Relaxed structures: P63/m Ti3Se4(10-10) on Pm-3m RuAl(110)

3 cells of Ti3Se4(10-10) on 8 of RuAl(110), with [0001] along [1-11]; the film is strained by −1.3% and −3.6% in the plane and +1.6% along its normal. The learned potential PET-MAD placed the film on the substrate, for up to three pairs of terminations. DFT then relaxed up to 6 Å on each side of the interface, with the rest of the substrate held and the rest of the film rigid, and the same atoms of each slab alone.

The interface (48 Al, 48 Ru, 48 Se and 36 Ti atoms), relaxed in r2SCAN+rVV10:
180
Lattice="5.9573 8.4249 0 -5.9573 8.4249 0 0 0 43.2" pbc="T T F"
Ru 0.003 2.103 7.531
Ru -2.975 6.316 7.531
Ru 0.003 6.316 7.531
Ru 2.982 6.316 7.531
Ru -2.975 10.528 7.531
Ru 0.003 10.528 7.531
Ru 2.982 10.528 7.531
Ru 0.003 14.741 7.531
Al -1.486 4.21 7.565
Al 1.492 4.21 7.565
Al -4.465 8.422 7.565
Al -1.486 8.422 7.565
Al 1.492 8.422 7.565
Al 4.471 8.422 7.565
Al -1.486 12.635 7.565
Al 1.492 12.635 7.565
Al -1.487 2.102 9.603
Ru 0.002 4.208 9.637
Al -4.466 6.315 9.603
Al -1.487 6.315 9.603
Al 1.491 6.315 9.603
Ru -2.977 8.421 9.637
Ru 0.002 8.421 9.637
Ru 2.981 8.421 9.637
Al -4.466 10.527 9.603
Al -1.487 10.527 9.603
Al 1.491 10.527 9.603
Ru -2.977 12.633 9.637
Ru 0.002 12.633 9.637
Ru 2.981 12.633 9.637
Al -1.487 14.739 9.603
Ru 0.002 16.845 9.637
Ru 0.002 2.105 11.706
Al -1.488 4.211 11.722
Al 1.491 4.211 11.722
Ru -2.977 6.317 11.706
Ru 0.002 6.317 11.706
Ru 2.98 6.317 11.706
Al -4.467 8.423 11.722
Al -1.488 8.423 11.722
Al 1.491 8.423 11.722
Al 4.469 8.423 11.722
Ru -2.977 10.53 11.706
Ru 0.001 10.53 11.706
Ru 2.98 10.53 11.706
Al -1.488 12.636 11.722
Al 1.491 12.636 11.722
Ru 0.001 14.742 11.706
Ru -0.008 0.011 13.837
Ru -2.983 4.223 13.832
Ru -0.015 4.205 13.81
Al -1.466 6.321 13.798
Al 1.485 6.306 13.807
Ru -2.962 8.411 13.825
Ru 0.014 8.425 13.84
Ru 2.967 8.414 13.825
Al -4.453 10.524 13.79
Al -1.47 10.527 13.809
Al 1.501 10.531 13.829
Al 4.424 10.529 13.791
Ru -2.965 12.634 13.834
Ru 0.013 12.627 13.849
Al -1.479 14.737 13.818
Al 1.476 14.752 13.811
Ru -0.042 2.108 15.83
Al 1.46 4.218 15.871
Ru -2.946 6.321 15.881
Ru 0.011 6.32 15.902
Ru 2.971 6.31 15.91
Al -4.443 8.414 15.916
Al 4.439 8.415 15.928
Ru -2.956 10.519 15.88
Ru 0.012 10.531 15.942
Ru 2.982 10.536 15.93
Ru 0.001 14.731 15.93
Al -1.496 4.208 15.962
Al -1.466 8.421 15.976
Al 1.49 8.424 15.976
Al -1.471 12.64 15.964
Al 1.516 12.624 15.978
Al 1.41 2.112 17.754
Al -1.463 6.248 17.937
Al -4.376 6.3 17.851
Al 4.434 6.34 17.94
Al -1.491 10.575 17.938
Al -1.472 2.149 18.016
Ru 0.058 4.226 18.01
Ru 2.903 4.175 18.044
Al 1.516 6.369 18.028
Ru 3.012 8.476 18.033
Al 1.484 10.489 18.019
Ru -2.961 4.211 18.122
Ru -5.928 8.389 18.069
Ru -0.066 8.362 18.136
Ru -2.96 8.506 18.198
Ru 0.006 12.68 18.162
Ti -1.777 12.829 19.984
Ti 0.355 15.617 20.041
Ti -3.558 10.032 20.078
Se -1.401 8.533 20.326
Se -3.507 5.635 20.448
Se 0.359 11.483 20.482
Se -5.308 9.109 21.567
Se -3.401 11.944 21.643
Se -1.407 14.762 21.569
Ti -3.168 7.661 22.017
Ti -1.34 10.42 22.089
Ti 0.72 13.312 22.155
Se -1.455 6.394 23.597
Se 0.509 9.198 23.591
Se 2.507 12.017 23.59
Se -2.846 9.45 23.902
Se -0.868 12.276 23.901
Se 1.147 15.107 23.894
Se 0.084 3.182 24.138
Se 2.085 5.988 24.141
Se 4.063 8.806 24.134
Ti -5.373 9.154 24.187
Ti -3.395 11.946 24.203
Ti -1.401 14.78 24.19
Ti -1.831 4.546 25.288
Ti 0.161 7.355 25.287
Ti 2.136 10.166 25.28
Ti 1.058 13.04 25.449
Ti -2.912 7.415 25.462
Ti -0.936 10.224 25.456
Ti 0.64 2.79 26.603
Ti 2.626 5.599 26.603
Ti 4.612 8.407 26.603
Se -4.833 8.767 26.644
Se -2.847 11.575 26.644
Se -0.861 14.384 26.644
Se 0.09 5.302 26.844
Se 2.075 8.11 26.844
Se 4.061 10.918 26.844
Se -3.292 5.575 27.143
Se -1.306 8.384 27.143
Se 0.679 11.192 27.143
Ti -1.51 4.324 28.617
Ti 0.476 7.133 28.617
Ti 2.462 9.941 28.617
Se 0.52 2.886 29.257
Se 2.506 5.694 29.257
Se 4.491 8.502 29.257
Se -1.319 6.298 30.177
Se 0.666 9.106 30.177
Se 2.652 11.915 30.177
Ti -1.273 2.055 30.82
Ti 0.713 4.864 30.82
Ti 2.699 7.672 30.82
Se 0.452 0.832 32.427
Se 2.438 3.641 32.427
Se 4.424 6.449 32.427
Se -0.953 3.934 32.566
Se -4.024 6.103 32.572
Se 1.033 6.743 32.566
Se -2.038 8.912 32.572
Se 3.019 9.551 32.566
Se -0.052 11.72 32.572
Ti -1.514 6.436 32.768
Ti 0.472 9.245 32.768
Ti 2.458 12.053 32.768
Ti -3.827 10.176 34.09
Ti -1.841 12.985 34.09
Ti 0.144 15.793 34.09
Ti -1.078 1.916 34.164
Ti 0.907 4.725 34.164
Ti 2.893 7.533 34.164
Ti -3.477 5.723 34.939
Ti -1.491 8.531 34.939
Ti 0.494 11.339 34.939
Se -1.016 6.086 35.299
Se 0.969 8.894 35.299
Se 2.955 11.703 35.299
Se -3.893 8.121 35.722
Se -1.908 10.93 35.722
Se 0.078 13.738 35.722
Se 0.585 2.848 35.763
Se 2.57 5.656 35.763
Se 4.556 8.465 35.763

The strained slab of P63/m Ti3Se4(10-10) alone (48 Se and 36 Ti atoms), relaxed in r2SCAN+rVV10:
84
Lattice="5.9573 8.4249 0 -5.9573 8.4249 0 0 0 28.8" pbc="T T F"
Ti -3.144 9.915 6.593
Ti -1.371 12.414 6.595
Ti 0.708 15.398 6.683
Se -3.325 5.603 6.883
Se -1.348 8.394 6.863
Se 0.664 11.232 6.867
Se -5.237 9.147 7.822
Se -1.34 14.648 7.817
Se -3.348 11.937 7.967
Ti -3.202 7.631 8.51
Ti -1.249 10.456 8.485
Ti 0.765 13.236 8.512
Se -1.443 6.373 10.04
Se 2.538 12.001 10.039
Se 0.544 9.19 10.052
Se -2.827 9.462 10.302
Se -0.84 12.272 10.302
Se 1.146 15.078 10.295
Se 0.106 3.17 10.537
Se 2.098 5.988 10.534
Se 4.092 8.784 10.517
Ti -5.347 9.142 10.555
Ti -3.376 11.956 10.575
Ti -1.381 14.751 10.555
Ti -1.804 4.531 11.707
Ti 0.182 7.334 11.701
Ti 2.179 10.148 11.699
Ti -2.907 7.415 11.874
Ti -0.929 10.228 11.877
Ti 1.065 13.03 11.874
Ti 0.663 2.777 13.003
Ti 2.649 5.585 13.003
Ti 4.635 8.394 13.003
Se -4.81 8.754 13.043
Se -2.824 11.562 13.043
Se -0.838 14.371 13.043
Se 0.112 5.289 13.244
Se 2.098 8.097 13.244
Se 4.084 10.905 13.244
Se -3.269 5.562 13.543
Se -1.284 8.37 13.543
Se 0.702 11.179 13.543
Ti -1.487 4.311 15.017
Ti 0.499 7.12 15.017
Ti 2.485 9.928 15.017
Se 0.543 2.873 15.657
Se 2.528 5.681 15.657
Se 4.514 8.489 15.657
Se -1.297 6.285 16.577
Se 0.689 9.093 16.577
Se 2.675 11.901 16.577
Ti -1.25 2.042 17.22
Ti 0.736 4.851 17.22
Ti 2.721 7.659 17.22
Se 0.475 0.819 18.827
Se 2.461 3.628 18.827
Se 4.447 6.436 18.827
Se -0.93 3.921 18.966
Se -4.001 6.09 18.972
Se 1.056 6.729 18.966
Se -2.015 8.898 18.972
Se 3.042 9.538 18.966
Se -0.029 11.707 18.972
Ti -1.491 6.423 19.168
Ti 0.495 9.231 19.168
Ti 2.481 12.04 19.168
Ti -3.804 10.163 20.49
Ti -1.819 12.971 20.49
Ti 0.167 15.78 20.49
Ti -1.056 1.903 20.564
Ti 0.93 4.712 20.564
Ti 2.916 7.52 20.564
Ti -3.454 5.71 21.339
Ti -1.469 8.518 21.339
Ti 0.517 11.326 21.339
Se -0.994 6.073 21.699
Se 0.992 8.881 21.699
Se 2.978 11.689 21.699
Se -3.871 8.108 22.122
Se -1.885 10.916 22.122
Se 0.101 13.725 22.122
Se 0.607 2.835 22.163
Se 2.593 5.643 22.163
Se 4.579 8.451 22.163

The interface (48 Al, 48 Ru, 48 Se and 36 Ti atoms), relaxed in r2SCAN+rVV10:
180
Lattice="5.9573 8.4249 0 -5.9573 8.4249 0 0 0 40.96" pbc="T T F"
Ru 0.003 2.103 6.505
Al -1.486 4.21 6.538
Al 1.492 4.21 6.538
Ru -2.975 6.316 6.505
Ru 0.003 6.316 6.505
Ru 2.982 6.316 6.505
Al -4.465 8.422 6.538
Al -1.486 8.422 6.538
Al 1.492 8.422 6.538
Al 4.471 8.422 6.538
Ru -2.975 10.528 6.505
Ru 0.003 10.528 6.505
Ru 2.982 10.528 6.505
Al -1.486 12.635 6.538
Al 1.492 12.635 6.538
Ru 0.003 14.741 6.505
Al -1.487 2.102 8.577
Ru 0.002 4.208 8.611
Al -4.466 6.315 8.577
Al -1.487 6.315 8.577
Al 1.491 6.315 8.577
Ru -2.977 8.421 8.611
Ru 0.002 8.421 8.611
Ru 2.981 8.421 8.611
Al -4.466 10.527 8.577
Al -1.487 10.527 8.577
Al 1.491 10.527 8.577
Ru -2.977 12.633 8.611
Ru 0.002 12.633 8.611
Ru 2.981 12.633 8.611
Al -1.487 14.739 8.577
Ru 0.002 16.845 8.611
Ru 0.002 2.105 10.68
Al -1.488 4.211 10.696
Al 1.491 4.211 10.696
Ru -2.977 6.317 10.68
Ru 0.002 6.317 10.68
Ru 2.98 6.317 10.68
Al -4.467 8.423 10.696
Al -1.488 8.423 10.696
Al 1.491 8.423 10.696
Al 4.469 8.423 10.696
Ru -2.977 10.53 10.68
Ru 0.001 10.53 10.68
Ru 2.98 10.53 10.68
Al -1.488 12.636 10.696
Al 1.491 12.636 10.696
Ru 0.001 14.742 10.68
Ru -0.006 4.199 12.796
Ru 2.972 4.206 12.817
Al -1.513 6.295 12.79
Al 1.483 6.307 12.78
Al 4.457 6.307 12.783
Ru -2.986 8.408 12.813
Ru -0.02 8.4 12.813
Ru 2.974 8.411 12.807
Al -4.468 10.52 12.79
Al -1.5 10.524 12.768
Al 1.464 10.511 12.776
Al 4.469 10.515 12.779
Ru -0.006 12.635 12.798
Ru 2.967 12.605 12.824
Al 1.491 14.725 12.79
Ru -0.004 16.832 12.809
Ru -0.006 2.064 14.884
Al -1.477 4.173 14.916
Al 1.451 4.177 14.919
Ru -3.004 6.271 14.912
Ru -0.028 6.298 14.885
Ru 2.955 6.311 14.879
Al -4.471 8.397 14.94
Al 1.468 8.394 14.922
Ru -2.96 10.501 14.886
Ru -0.046 10.495 14.865
Ru 2.946 10.485 14.877
Al -1.476 12.618 14.924
Al 1.432 12.613 14.933
Ru -0.023 14.747 14.882
Al -1.524 8.387 14.952
Al 4.444 8.401 14.956
Al -4.414 10.498 16.833
Al 1.408 10.545 16.808
Al 4.418 10.499 16.826
Al -1.503 6.294 16.885
Al 1.445 6.253 16.855
Al -1.505 14.671 16.864
Al 1.417 14.706 16.88
Ru 2.937 4.222 16.994
Al -1.495 10.505 16.968
Ru -0.068 4.139 17.1
Ru -0.02 8.428 17.136
Ru 5.901 8.448 17.108
Ru 2.953 12.627 17.053
Ru -3.021 8.319 17.193
Ru -0.029 12.593 17.171
Ru 2.918 8.389 17.268
Se 0.423 2.31 19.134
Se 4.511 7.728 19.11
Se -0.833 5.293 19.245
Se 1.156 8.042 19.218
Se 2.986 10.996 19.174
Se 2.535 4.97 19.285
Ti -3.437 5.071 19.302
Ti -1.383 7.89 19.371
Se -3.922 7.568 19.512
Ti 0.426 10.509 19.497
Se -0.041 13.043 19.587
Se -2.038 10.298 19.758
Ti 0.097 0.388 20.79
Ti 2.964 8.89 20.802
Ti -1.061 3.243 20.929
Ti 2.054 3.161 20.92
Ti 4.112 5.984 20.909
Ti 1.016 6.094 20.91
Se -2.959 4.642 21.958
Se -0.942 7.417 21.982
Se 1.053 10.237 22
Ti -3.405 7.077 22.099
Ti 0.543 12.688 22.073
Ti -1.403 9.844 22.151
Se -3.966 9.54 22.378
Se -1.971 12.36 22.403
Se 0.042 15.188 22.353
Se 0.538 4.254 22.622
Se 2.578 7.087 22.597
Se 4.544 9.843 22.572
Ti -5.559 8.586 24.118
Ti -3.573 11.394 24.118
Ti -1.587 14.202 24.118
Se -3.53 7.147 24.758
Se -1.544 9.955 24.758
Se 0.442 12.764 24.758
Se 0.589 2.134 25.678
Se 2.574 4.943 25.678
Se 4.56 7.751 25.678
Ti -3.336 9.125 26.321
Ti -1.351 11.933 26.321
Ti 0.635 14.742 26.321
Se -3.539 5.063 27.799
Se -1.554 7.871 27.799
Se 0.432 10.68 27.799
Se -4.933 8.147 28.094
Se -2.947 10.955 28.094
Se -0.962 13.764 28.094
Ti 0.472 2.235 28.335
Se -0.014 4.679 28.297
Ti 2.458 5.043 28.335
Se 1.972 7.487 28.297
Ti 4.444 7.851 28.335
Se 3.958 10.295 28.297
Ti -1.923 6.035 29.466
Ti 0.062 8.844 29.466
Ti 2.048 11.652 29.466
Ti -2.999 8.892 29.656
Ti -1.013 11.7 29.656
Ti 0.973 14.509 29.656
Ti 0.574 4.268 30.747
Ti 2.56 7.076 30.747
Ti 4.546 9.884 30.747
Se 1.056 1.817 30.805
Se 3.042 4.626 30.805
Se 5.028 7.434 30.805
Se -1.968 3.958 31.011
Se 0.017 6.767 31.011
Se 2.003 9.575 31.011
Se -3.365 7.047 31.314
Se -1.38 9.855 31.314
Se 0.606 12.663 31.314
Ti -1.596 5.798 32.817
Ti 0.39 8.607 32.817
Ti 2.376 11.415 32.817
Se 0.505 4.311 33.433
Se 2.49 7.119 33.433
Se 4.476 9.927 33.433
Se -3.465 5.015 34.408
Se -1.48 7.823 34.408
Se 0.506 10.631 34.408
Ti -1.536 3.649 34.636
Ti 0.45 6.457 34.636
Ti 2.436 9.266 34.636

The strained slab of P63/m Ti3Se4(10-10) alone (48 Se and 36 Ti atoms), relaxed in r2SCAN+rVV10:
84
Lattice="5.9573 8.4249 0 -5.9573 8.4249 0 0 0 28.8" pbc="T T F"
Se -1.188 5.12 6.642
Se 0.798 7.928 6.642
Se 2.784 10.736 6.642
Se 0.263 1.986 6.665
Se 2.249 4.795 6.665
Se 4.235 7.603 6.665
Se -4.084 7.167 7.107
Se -2.098 9.975 7.107
Se -0.112 12.784 7.107
Ti -1.605 7.519 7.37
Ti 0.381 10.328 7.37
Ti 2.367 13.136 7.37
Ti -0.038 0.092 8.262
Ti 1.948 2.9 8.261
Ti -1.294 3.093 8.315
Ti 3.933 5.709 8.261
Ti 0.692 5.901 8.315
Ti 2.678 8.71 8.315
Ti -3.613 6.836 9.633
Ti -1.627 9.644 9.633
Ti 0.359 12.452 9.633
Se -1.099 7.164 9.758
Se 0.886 9.972 9.758
Se 2.872 12.78 9.758
Se -4.155 9.323 9.861
Se -2.169 12.132 9.861
Se -0.183 14.94 9.861
Se 0.396 4 9.967
Se 2.381 6.808 9.967
Se 4.367 9.617 9.967
Ti -5.808 8.388 11.611
Ti -3.822 11.196 11.611
Ti -1.836 14.004 11.611
Se -3.779 6.949 12.25
Se -1.793 9.757 12.25
Se 0.193 12.566 12.25
Se 0.34 1.936 13.171
Se 2.325 4.745 13.171
Se 4.311 7.553 13.171
Ti -3.585 8.927 13.813
Ti -1.6 11.735 13.813
Ti 0.386 14.543 13.813
Se -1.803 7.673 15.291
Se 0.183 10.482 15.291
Se 2.169 13.29 15.291
Se -5.182 7.949 15.586
Se -3.196 10.757 15.586
Se -1.211 13.566 15.586
Ti 0.223 2.037 15.828
Se -0.263 4.481 15.789
Ti 2.209 4.845 15.828
Se 1.723 7.289 15.789
Ti 4.195 7.653 15.828
Se 3.709 10.097 15.789
Ti -2.172 5.838 16.958
Ti -0.187 8.646 16.958
Ti 1.799 11.454 16.958
Ti -3.248 8.694 17.148
Ti -1.262 11.502 17.148
Ti 0.724 14.311 17.148
Ti 0.325 4.07 18.239
Ti 2.311 6.878 18.239
Ti 4.296 9.686 18.239
Se 0.807 1.619 18.297
Se 2.793 4.428 18.297
Se 4.779 7.236 18.297
Se -2.217 3.76 18.503
Se -0.232 6.569 18.503
Se 1.754 9.377 18.503
Se -3.614 6.849 18.806
Se -1.629 9.657 18.806
Se 0.357 12.465 18.806
Ti -1.845 5.6 20.309
Ti 0.141 8.409 20.309
Ti 2.126 11.217 20.309
Se 0.256 4.113 20.926
Se 2.241 6.921 20.926
Se 4.227 9.729 20.926
Se -1.729 7.625 21.9
Se 0.257 10.433 21.9
Se 2.243 13.242 21.9
Ti -1.785 3.451 22.128
Ti 0.201 6.259 22.128
Ti 2.186 9.068 22.128

The interface (48 Al, 48 Ru, 48 Se and 36 Ti atoms), relaxed in r2SCAN+rVV10:
180
Lattice="5.9573 8.4249 0 -5.9573 8.4249 0 0 0 43.2" pbc="T T F"
Ru 0.003 2.103 6.676
Al -1.486 4.21 6.71
Al 1.492 4.21 6.71
Ru -2.975 6.316 6.676
Ru 0.003 6.316 6.676
Ru 2.982 6.316 6.676
Al -4.465 8.422 6.71
Al -1.486 8.422 6.71
Al 1.492 8.422 6.71
Al 4.471 8.422 6.71
Ru -2.975 10.528 6.676
Ru 0.003 10.528 6.676
Ru 2.982 10.528 6.676
Al -1.486 12.635 6.71
Al 1.492 12.635 6.71
Ru 0.003 14.741 6.676
Al -1.487 2.102 8.748
Al -4.466 6.315 8.748
Al -1.487 6.315 8.748
Al 1.491 6.315 8.748
Al -4.466 10.527 8.748
Al -1.487 10.527 8.748
Al 1.491 10.527 8.748
Al -1.487 14.739 8.748
Ru 0.002 4.208 8.782
Ru -2.977 8.421 8.782
Ru 0.002 8.421 8.782
Ru 2.981 8.421 8.782
Ru -2.977 12.633 8.782
Ru 0.002 12.633 8.782
Ru 2.981 12.633 8.782
Ru 0.002 16.845 8.782
Ru 0.002 2.105 10.851
Al -1.488 4.211 10.867
Al 1.491 4.211 10.867
Ru -2.977 6.317 10.851
Ru 0.002 6.317 10.851
Ru 2.98 6.317 10.851
Al -4.467 8.423 10.867
Al -1.488 8.423 10.867
Al 1.491 8.423 10.867
Al 4.469 8.423 10.867
Ru -2.977 10.53 10.851
Ru 0.001 10.53 10.851
Ru 2.98 10.53 10.851
Al -1.488 12.636 10.867
Al 1.491 12.636 10.867
Ru 0.001 14.742 10.851
Al -1.459 2.101 12.943
Al 1.495 6.319 12.941
Ru -0.001 4.215 12.986
Al -1.503 6.319 12.955
Ru -5.946 8.425 12.963
Ru -2.986 8.419 12.99
Ru -0.004 8.421 12.98
Ru 2.984 8.426 12.956
Al -4.463 10.529 12.973
Al -1.495 10.522 12.981
Al 1.465 10.533 12.955
Ru -2.981 12.631 12.966
Ru -0.009 12.632 12.992
Ru 2.986 12.621 12.989
Al -1.473 14.742 12.95
Al 1.477 14.727 12.95
Ru 0 6.333 15.033
Ru 3.011 6.302 15.003
Ru 2.995 10.535 15.008
Ru 0.005 2.119 15.076
Al -1.488 4.217 15.129
Al 1.491 4.203 15.097
Ru -3.033 6.304 15.057
Al -4.48 8.444 15.105
Al -1.525 8.436 15.107
Al 1.525 8.408 15.061
Al 4.486 8.408 15.056
Ru -2.988 10.525 15.099
Ru -0.009 10.499 15.11
Al -1.502 12.623 15.091
Al 1.48 12.639 15.098
Ru 0.001 14.745 15.073
Al -1.55 6.373 16.947
Al 1.574 6.272 17.001
Al 4.444 10.422 17.016
Al 1.566 10.606 16.954
Al 1.465 2.127 17.181
Al 4.453 6.298 17.17
Ru 2.991 8.357 17.179
Al -1.509 10.572 17.158
Ru -2.964 12.654 17.187
Al 1.437 14.804 17.168
Ru -0.022 16.817 17.188
Ru -0.038 4.279 17.254
Ru 0.019 8.377 17.252
Ru -2.955 8.436 17.406
Ru 0.007 12.609 17.351
Ru -3.036 4.369 17.476
Se -1.403 3.227 19.036
Se -0.068 6.29 18.987
Se 1.574 9.303 18.968
Ti -1.486 8.575 19.236
Ti 0.848 11.859 19.323
Ti -2.776 5.82 19.41
Se -0.987 10.988 21.229
Se 1.058 13.803 21.245
Se -2.961 8.155 21.4
Se 0.426 7.92 21.527
Se 2.471 10.76 21.464
Se -1.523 5.082 21.553
Se 3.997 7.494 21.748
Se 0.043 1.856 21.816
Se 2.018 4.686 21.764
Ti -1.46 13.462 21.912
Ti -5.446 7.823 21.983
Ti -3.449 10.657 21.981
Ti -1.859 3.204 23.118
Ti 0.134 6.03 23.103
Ti 2.122 8.869 23.063
Ti -1.086 9.003 23.144
Ti 0.911 11.782 23.097
Ti -3.075 6.163 23.162
Ti 4.548 7.116 24.247
Ti 0.577 1.489 24.292
Ti 2.555 4.31 24.256
Se -0.918 13.079 24.333
Se -4.889 7.454 24.403
Se -2.9 10.279 24.399
Se 0.048 3.979 24.585
Se 2.035 6.799 24.57
Se 4.016 9.589 24.586
Se -1.41 7.105 24.822
Se 0.576 9.914 24.822
Se 2.562 12.722 24.822
Ti -1.613 3.046 26.296
Ti 0.373 5.854 26.296
Ti 2.359 8.663 26.296
Se 0.416 1.608 26.936
Se 2.402 4.416 26.936
Se 4.388 7.224 26.936
Se -1.423 5.02 27.856
Se 0.563 7.828 27.856
Se 2.549 10.636 27.856
Ti 0.61 3.586 28.499
Ti 2.595 6.394 28.499
Ti 4.581 9.202 28.499
Se -5.551 7.948 29.977
Se -3.565 10.757 29.977
Se -1.579 13.565 29.977
Se -0.987 2.607 30.272
Se 0.999 5.416 30.272
Se 2.984 8.224 30.272
Ti -1.526 5.101 30.54
Se -2.025 7.564 30.475
Ti 0.46 7.909 30.54
Se -0.039 10.373 30.475
Ti 2.445 10.717 30.54
Se 1.946 13.181 30.475
Ti -3.936 8.912 31.683
Ti -1.95 11.72 31.683
Ti 0.036 14.528 31.683
Ti 0.944 3.352 31.811
Ti 2.93 6.16 31.811
Ti 4.915 8.969 31.811
Ti -1.417 7.135 32.792
Ti 0.569 9.943 32.792
Ti 2.554 12.751 32.792
Se -0.959 4.702 33.059
Se 1.027 7.51 33.059
Se 3.013 10.318 33.059
Se -3.899 6.783 33.338
Se -1.914 9.591 33.338
Se 0.072 12.399 33.338
Se 0.523 1.544 33.503
Se 2.509 4.353 33.503
Se 4.494 7.161 33.503
Ti -3.812 8.826 34.964
Ti -1.826 11.634 34.964
Ti 0.159 14.442 34.964
Se -5.005 7.565 36.637
Se -3.02 10.373 36.637
Se -1.034 13.181 36.637

The strained slab of P63/m Ti3Se4(10-10) alone (48 Se and 36 Ti atoms), relaxed in r2SCAN+rVV10:
84
Lattice="5.9573 8.4249 0 -5.9573 8.4249 0 0 0 32" pbc="T T F"
Se -2.057 7.516 6.797
Se -0.074 10.326 6.797
Se 1.94 13.114 6.801
Ti -3.231 6.239 8.462
Ti -1.248 9.05 8.463
Ti 0.741 11.857 8.462
Se -1.584 5.078 9.888
Se 0.4 7.886 9.887
Se 2.386 10.693 9.888
Se -3.072 8.234 10.136
Se -1.086 11.042 10.136
Se 0.899 13.851 10.133
Se -0.059 1.892 10.35
Se 1.926 4.7 10.35
Se 3.912 7.508 10.35
Ti -5.55 7.881 10.609
Ti -3.564 10.689 10.61
Ti -1.579 13.497 10.609
Ti -1.956 3.234 11.568
Ti 0.03 6.043 11.568
Ti 2.015 8.85 11.568
Ti -3.072 6.127 11.707
Ti -1.086 8.935 11.707
Ti 0.9 11.744 11.707
Ti 0.501 1.499 12.85
Ti 2.487 4.307 12.85
Ti 4.473 7.115 12.85
Se -4.943 7.454 13
Se -2.957 10.263 13.001
Se -0.971 13.071 13
Se -0.046 3.991 13.1
Se 1.94 6.799 13.1
Se 3.925 9.608 13.1
Se -1.453 7.086 13.385
Se 0.533 9.894 13.385
Se 2.519 12.703 13.385
Ti -1.656 3.027 14.859
Ti 0.33 5.835 14.859
Ti 2.315 8.644 14.859
Se 0.373 1.588 15.499
Se 2.359 4.397 15.499
Se 4.345 7.205 15.499
Se -1.466 5.001 16.419
Se 0.52 7.809 16.419
Se 2.506 10.617 16.419
Ti 0.566 3.566 17.062
Ti 2.552 6.375 17.062
Ti 4.538 9.183 17.062
Se -5.594 7.929 18.54
Se -3.608 10.738 18.54
Se -1.622 13.546 18.54
Se -1.03 2.588 18.835
Se 0.955 5.397 18.835
Se 2.941 8.205 18.835
Se -2.068 7.545 19.038
Se -0.083 10.353 19.038
Se 1.903 13.162 19.038
Ti -1.569 5.082 19.103
Ti 0.416 7.89 19.103
Ti 2.402 10.698 19.103
Ti -3.979 8.893 20.246
Ti -1.993 11.701 20.246
Ti -0.008 14.509 20.246
Ti 0.901 3.333 20.374
Ti 2.886 6.141 20.374
Ti 4.872 8.949 20.374
Ti -1.46 7.115 21.355
Ti 0.525 9.924 21.355
Ti 2.511 12.732 21.355
Se -1.002 4.683 21.622
Se 0.984 7.491 21.622
Se 2.97 10.299 21.622
Se -3.943 6.763 21.901
Se -1.957 9.572 21.901
Se 0.029 12.38 21.901
Se 0.48 1.525 22.066
Se 2.465 4.333 22.066
Se 4.451 7.142 22.066
Ti -3.855 8.806 23.527
Ti -1.87 11.615 23.527
Ti 0.116 14.423 23.527
Se -5.049 7.546 25.201
Se -3.063 10.354 25.201
Se -1.077 13.162 25.201
